Relaxed structures: C2/c YNbO4(010) on Cm B4C(010)

3 cells of YNbO4(010) on 2 of B4C(010), with [001] along [001]; the film is strained by +0.1% and −3.7% in the plane and +1.4% along its normal. The learned potential PET-MAD placed the film on the substrate, for up to three pairs of terminations. DFT then relaxed up to 6 Å on each side of the interface, with the rest of the substrate held and the rest of the film rigid, and the same atoms of each slab alone.

The strained slab of C2/c YNbO4(010) alone (24 Nb, 96 O and 24 Y atoms), relaxed in r2SCAN+rVV10:
144
Lattice="5.0413 0 0 1.6612 15.3328 0 0 0 34.56" pbc="T T F"
O 4.332 0.954 6.629
O 1.786 3.941 6.629
O 4.886 6.065 6.629
O 2.34 9.053 6.629
O 5.44 11.176 6.629
O 2.893 14.163 6.629
Y 3.058 2.447 7.62
Y 3.612 7.558 7.62
Y 4.166 12.669 7.62
Nb 0.815 5.003 7.741
Nb 1.369 10.114 7.74
Nb 1.922 15.225 7.74
O 1.539 1.122 8.546
O 4.577 3.772 8.546
O 2.094 6.233 8.546
O 5.132 8.883 8.546
O 2.647 11.344 8.546
O 5.685 13.994 8.546
O 4.013 1.17 9.349
O 2.103 3.724 9.35
O 4.567 6.281 9.349
O 2.658 8.834 9.35
O 5.121 11.392 9.349
O 3.211 13.945 9.35
Nb 3.335 5.002 10.105
Nb 3.889 10.113 10.105
Nb 4.442 15.224 10.105
Y 0.537 2.447 10.389
Y 1.091 7.558 10.388
Y 1.645 12.669 10.388
O 1.615 0.705 11.282
O 4.501 4.188 11.281
O 2.169 5.816 11.281
O 5.055 9.299 11.281
O 2.722 10.927 11.282
O 5.608 14.41 11.282
O 4.22 1.641 12.174
O 1.895 3.252 12.174
O 4.774 6.751 12.174
O 2.449 8.363 12.174
O 5.327 11.862 12.174
O 3.003 13.474 12.174
Y 0.814 5.002 13.077
Y 1.368 10.113 13.077
Y 1.921 15.224 13.077
Nb 3.058 2.446 13.361
Nb 3.611 7.558 13.361
Nb 4.165 12.668 13.361
O 1.845 1.18 14.161
O 4.271 3.713 14.161
O 2.398 6.291 14.161
O 4.825 8.823 14.161
O 2.952 11.402 14.161
O 5.379 13.934 14.161
O 4.365 1.18 14.859
O 1.751 3.713 14.859
O 4.919 6.291 14.859
O 2.304 8.824 14.859
O 5.473 11.402 14.859
O 2.858 13.935 14.859
Nb 0.538 2.446 15.658
Nb 1.091 7.558 15.658
Nb 1.645 12.668 15.658
Y 3.335 5.002 15.943
Y 3.889 10.113 15.943
Y 4.442 15.223 15.943
O 1.699 1.64 16.846
O 4.417 3.252 16.846
O 2.253 6.751 16.846
O 4.971 8.363 16.846
O 2.806 11.862 16.846
O 5.524 13.474 16.846
O 4.139 0.697 17.716
O 1.976 4.196 17.716
O 4.693 5.808 17.716
O 2.53 9.307 17.716
O 5.247 10.919 17.716
O 3.084 14.418 17.716
Y 3.058 2.446 18.619
Y 3.611 7.557 18.619
Y 4.165 12.668 18.619
Nb 0.814 5.002 18.903
Nb 1.368 10.113 18.903
Nb 1.921 15.224 18.903
O 1.474 1.157 19.702
O 4.642 3.736 19.702
O 2.027 6.268 19.702
O 5.196 8.847 19.702
O 2.581 11.379 19.702
O 5.75 13.958 19.702
O 3.994 1.157 20.401
O 2.122 3.736 20.401
O 4.548 6.268 20.401
O 2.675 8.847 20.401
O 5.102 11.379 20.401
O 3.229 13.958 20.401
Nb 3.335 5.002 21.2
Nb 3.889 10.113 21.2
Nb 4.443 15.224 21.2
Y 0.537 2.446 21.485
Y 1.091 7.557 21.485
Y 1.645 12.668 21.485
O 1.619 0.697 22.387
O 4.496 4.196 22.387
O 2.173 5.808 22.387
O 5.05 9.307 22.387
O 2.727 10.919 22.387
O 5.604 14.418 22.387
O 4.23 1.635 23.282
O 1.885 3.258 23.28
O 4.784 6.746 23.282
O 2.439 8.369 23.28
O 5.337 11.857 23.282
O 2.993 13.48 23.28
Y 0.815 5.002 24.171
Y 1.369 10.113 24.171
Y 1.922 15.224 24.171
Nb 3.057 2.447 24.447
Nb 3.611 7.558 24.447
Nb 4.165 12.669 24.447
O 1.84 1.168 25.21
O 4.279 3.724 25.212
O 2.393 6.279 25.21
O 4.833 8.834 25.212
O 2.947 11.39 25.21
O 5.386 13.945 25.212
O 4.318 1.214 26.02
O 1.802 3.678 26.016
O 4.872 6.325 26.02
O 2.355 8.789 26.016
O 5.426 11.436 26.02
O 2.909 13.9 26.016
Nb 0.537 2.448 26.829
Nb 1.091 7.559 26.829
Nb 1.644 12.67 26.829
Y 3.334 5.003 26.93
Y 3.888 10.114 26.93
Y 4.442 15.225 26.93
O 1.512 1.386 27.94
O 4.609 3.517 27.941
O 2.066 6.497 27.94
O 5.163 8.628 27.941
O 2.62 11.608 27.94
O 5.717 13.739 27.941

The interface (144 B, 36 C, 24 Nb, 96 O and 24 Y atoms), relaxed in r2SCAN+rVV10:
324
Lattice="5.0413 0 0 1.6612 15.3328 0 0 0 53.76" pbc="T T F"
B 1.935 0.155 6.956
B 2.765 7.822 6.956
B 1.646 1.666 7.205
B 2.476 9.332 7.205
B 0.473 0.518 7.585
B 1.303 8.185 7.585
B 2.947 6.344 7.698
B 3.777 14.01 7.698
B 3.046 1.214 8.049
B 3.876 8.88 8.049
C 2.233 2.494 8.35
C 3.063 10.16 8.35
C 4.316 0.466 8.441
C 5.146 8.132 8.441
B 2.901 3.897 8.505
C 2.05 5.29 8.502
B 4.476 6.657 8.495
B 3.732 11.564 8.505
C 2.88 12.957 8.502
B 5.307 14.323 8.495
B 5.436 5.214 8.614
B 6.266 12.881 8.614
B 4.431 4.025 9.379
B 5.262 11.692 9.379
B 2.965 6.535 9.45
B 3.796 14.202 9.45
B 5.054 1.012 9.799
B 1.563 1.953 9.789
B 5.885 8.679 9.799
B 2.394 9.62 9.789
B 2.963 4.85 9.958
B 4.431 5.741 9.966
B 3.793 12.517 9.958
B 5.262 13.407 9.966
B 1.533 0.205 10.336
B 5.057 2.73 10.32
B 2.364 7.871 10.336
B 5.887 10.397 10.32
B 5.035 0.014 11.246
B 2.544 1.423 11.226
C 4.181 1.492 11.226
B 1.569 2.927 11.242
B 5.866 7.68 11.246
B 3.374 9.089 11.226
C 5.012 9.159 11.226
B 2.4 10.593 11.242
C 2.232 4.367 11.284
B 1.157 5.31 11.286
C 5.149 6.282 11.275
C 3.063 12.034 11.284
B 1.988 12.977 11.286
C 5.98 13.948 11.275
B 5.071 2.734 12.144
B 5.902 10.4 12.144
B 1.53 0.189 12.153
B 2.361 7.855 12.153
B 2.975 4.849 12.603
B 4.472 5.756 12.617
B 3.805 12.516 12.603
B 5.302 13.422 12.617
B 5.08 1.016 12.68
B 1.536 1.923 12.667
B 5.91 8.682 12.68
B 2.366 9.589 12.667
B 4.466 4.022 13.131
B 2.966 6.567 13.14
B 5.296 11.688 13.131
B 3.796 14.233 13.14
C 4.348 0.557 14.04
B 3.259 1.486 14.04
C 2.196 2.435 14.04
B 2.936 3.832 14.04
C 2.08 5.339 14.04
B 5.468 5.252 14.04
B 4.504 6.772 14.04
C 5.179 8.223 14.04
B 4.09 9.153 14.04
C 3.026 10.101 14.04
B 3.766 11.498 14.04
B 6.299 12.918 14.04
C 2.91 13.005 14.04
B 5.335 14.438 14.04
B 4.466 4.022 14.949
B 2.966 6.567 14.94
B 5.296 11.688 14.949
B 3.796 14.233 14.94
B 5.08 1.016 15.399
B 1.536 1.923 15.413
B 5.91 8.682 15.399
B 2.366 9.589 15.413
B 2.975 4.849 15.476
B 4.472 5.756 15.462
B 3.805 12.516 15.476
B 5.302 13.422 15.462
B 1.53 0.189 15.927
B 5.071 2.734 15.935
B 2.361 7.855 15.927
B 5.902 10.4 15.935
B 2.533 1.418 16.836
C 4.185 1.506 16.836
B 1.568 2.938 16.836
C 2.243 4.39 16.836
B 1.154 5.319 16.836
C 5.131 6.268 16.836
B 0.83 7.665 16.836
B 3.363 9.085 16.836
C 5.016 9.172 16.836
B 2.399 10.605 16.836
C 3.073 12.056 16.836
B 1.984 12.986 16.836
C 5.962 13.935 16.836
B 1.661 15.331 16.836
B 1.53 0.189 17.744
B 5.071 2.734 17.736
B 2.361 7.855 17.744
B 5.902 10.4 17.736
B 2.975 4.849 18.195
B 4.472 5.756 18.209
B 3.805 12.516 18.195
B 5.302 13.422 18.209
B 5.08 1.016 18.272
B 1.536 1.923 18.258
B 5.91 8.682 18.272
B 2.366 9.589 18.258
B 4.466 4.022 18.723
B 2.966 6.567 18.731
B 5.296 11.688 18.723
B 3.796 14.233 18.731
C 4.309 0.534 19.571
B 3.231 1.474 19.6
C 2.206 2.459 19.608
B 2.932 3.854 19.643
C 5.164 8.215 19.602
B 4.073 9.141 19.609
C 3.04 10.121 19.607
B 3.768 11.512 19.637
B 6.302 12.922 19.637
C 2.908 13.006 19.635
B 5.324 14.425 19.625
C 2.08 5.347 19.656
B 5.474 5.264 19.66
B 4.506 6.765 19.655
B 4.462 4.045 20.534
B 5.293 11.71 20.548
B 3.782 14.232 20.544
B 2.966 6.572 20.569
B 5.051 1.008 20.881
B 1.481 1.89 20.906
B 5.919 8.69 20.918
B 2.347 9.594 20.933
B 2.949 4.857 21.108
B 4.505 5.77 21.132
B 3.781 12.537 21.077
B 5.34 13.437 21.067
B 5.082 2.698 21.362
B 1.463 0.181 21.473
B 2.338 7.879 21.498
B 5.921 10.391 21.458
B 2.451 1.375 22.291
C 4.093 1.449 22.34
B 3.354 9.071 22.303
B 4.947 0.066 22.353
B 1.501 2.811 22.389
B 5.858 7.724 22.382
C 5 9.133 22.378
B 2.402 10.529 22.413
C 2.239 4.306 22.486
C 3.083 12.051 22.497
C 6.011 13.937 22.473
C 5.184 6.311 22.604
B 0.961 5.028 22.955
B 1.831 12.781 22.99
B 4.919 2.602 23.094
B 5.916 10.204 23.191
B 3.467 4.194 23.348
B 4.232 12.428 23.345
B 4.628 5.639 23.919
B 5.542 13.261 23.884
B 4.899 3.992 23.971
B 5.624 11.579 24.154
O 4.618 6.222 25.273
O 2.583 8.072 25.432
O 3.985 0.867 25.454
O 2.151 3.018 25.501
O 3.16 13.078 25.546
O 5.316 11.319 25.577
Y 1.764 14.618 26.318
Y 0.72 4.389 26.368
Y 1.349 9.575 26.397
Nb 3.016 1.881 26.593
Nb 3.534 7.086 26.593
Nb 4.077 12.203 26.79
O 1.693 0.639 27.341
O 2.297 5.78 27.275
O 4.297 3.122 27.448
O 4.857 8.29 27.366
O 2.897 10.805 27.406
O 5.421 13.389 27.557
O 4.828 5.766 28.085
O 2.32 8.245 28.112
O 4.28 0.612 28.161
O 1.715 3.176 28.176
O 5.436 10.838 28.206
O 2.877 13.33 28.192
Nb 0.476 1.888 28.902
Nb 1.039 6.987 28.88
Nb 1.573 12.125 28.999
Y 3.298 4.413 29.192
Y 3.845 9.552 29.229
Y 4.392 14.71 29.233
O 2.212 6.187 30.049
O 1.651 1.097 30.106
O 4.371 2.696 30.121
O 4.938 7.802 30.079
O 2.773 11.292 30.133
O 5.478 12.941 30.182
O 4.093 0.142 30.997
O 1.93 3.642 30.997
O 4.647 5.253 30.997
O 2.484 8.752 30.997
O 5.201 10.364 30.997
O 3.038 13.863 30.997
Y 3.012 1.892 31.899
Y 3.566 7.003 31.899
Y 4.12 12.114 31.899
Nb 0.768 4.447 32.184
Nb 1.322 9.559 32.184
Nb 1.876 14.669 32.184
O 1.428 0.603 32.983
O 4.597 3.181 32.983
O 1.982 5.713 32.983
O 5.15 8.292 32.983
O 2.535 10.825 32.983
O 5.704 13.403 32.983
O 3.949 0.603 33.681
O 2.076 3.181 33.682
O 4.502 5.714 33.681
O 2.63 8.292 33.682
O 5.056 10.825 33.681
O 3.183 13.403 33.682
Nb 3.289 4.447 34.48
Nb 3.843 9.558 34.48
Nb 4.397 14.669 34.48
Y 0.492 1.892 34.765
Y 1.045 7.003 34.765
Y 1.599 12.114 34.765
O 1.574 0.142 35.668
O 4.451 3.641 35.668
O 2.127 5.253 35.668
O 5.004 8.752 35.668
O 2.681 10.364 35.668
O 5.558 13.863 35.668
O 4.174 1.086 36.538
O 1.85 2.698 36.539
O 4.728 6.197 36.538
O 2.403 7.809 36.539
O 5.282 11.308 36.538
O 2.957 12.92 36.539
Y 0.768 4.447 37.441
Y 1.322 9.558 37.441
Y 1.876 14.669 37.441
Nb 3.012 1.892 37.725
Nb 3.566 7.003 37.725
Nb 4.12 12.114 37.725
O 1.799 0.626 38.525
O 4.225 3.158 38.525
O 2.353 5.737 38.525
O 4.779 8.269 38.525
O 2.906 10.848 38.525
O 5.333 13.38 38.525
O 4.32 0.626 39.224
O 1.705 3.158 39.223
O 4.873 5.737 39.224
O 2.259 8.269 39.223
O 5.427 10.848 39.224
O 2.812 13.38 39.223
Nb 0.492 1.892 40.022
Nb 1.046 7.003 40.022
Nb 1.599 12.114 40.022
Y 3.289 4.447 40.307
Y 3.843 9.558 40.307
Y 4.397 14.669 40.307
O 1.653 1.086 41.21
O 4.371 2.698 41.21
O 2.207 6.197 41.21
O 4.925 7.809 41.21
O 2.761 11.308 41.21
O 5.479 12.92 41.21
O 4.083 0.148 42.102
O 1.94 3.636 42.104
O 4.637 5.259 42.102
O 2.494 8.747 42.104
O 5.191 10.37 42.102
O 3.048 13.858 42.104
Y 3.013 1.892 42.993
Y 3.567 7.003 42.993
Y 4.12 12.114 42.993
Nb 0.768 4.448 43.269
Nb 1.321 9.559 43.269
Nb 1.875 14.67 43.269
O 1.436 0.614 44.034
O 4.592 3.169 44.032
O 1.99 5.724 44.034
O 5.145 8.28 44.032
O 2.543 10.835 44.034
O 5.699 13.391 44.032
O 4 0.568 44.839
O 2.029 3.215 44.843
O 4.553 5.679 44.839
O 2.582 8.326 44.843
O 5.107 10.79 44.839
O 3.136 13.437 44.843
Nb 3.289 4.449 45.651
Nb 3.842 9.56 45.651
Nb 4.396 14.671 45.651
Y 0.491 1.893 45.752
Y 1.045 7.004 45.752
Y 1.599 12.115 45.752
O 1.766 0.407 46.764
O 4.264 3.387 46.762
O 2.32 5.518 46.764
O 4.818 8.498 46.762
O 2.873 10.629 46.764
O 5.372 13.609 46.762
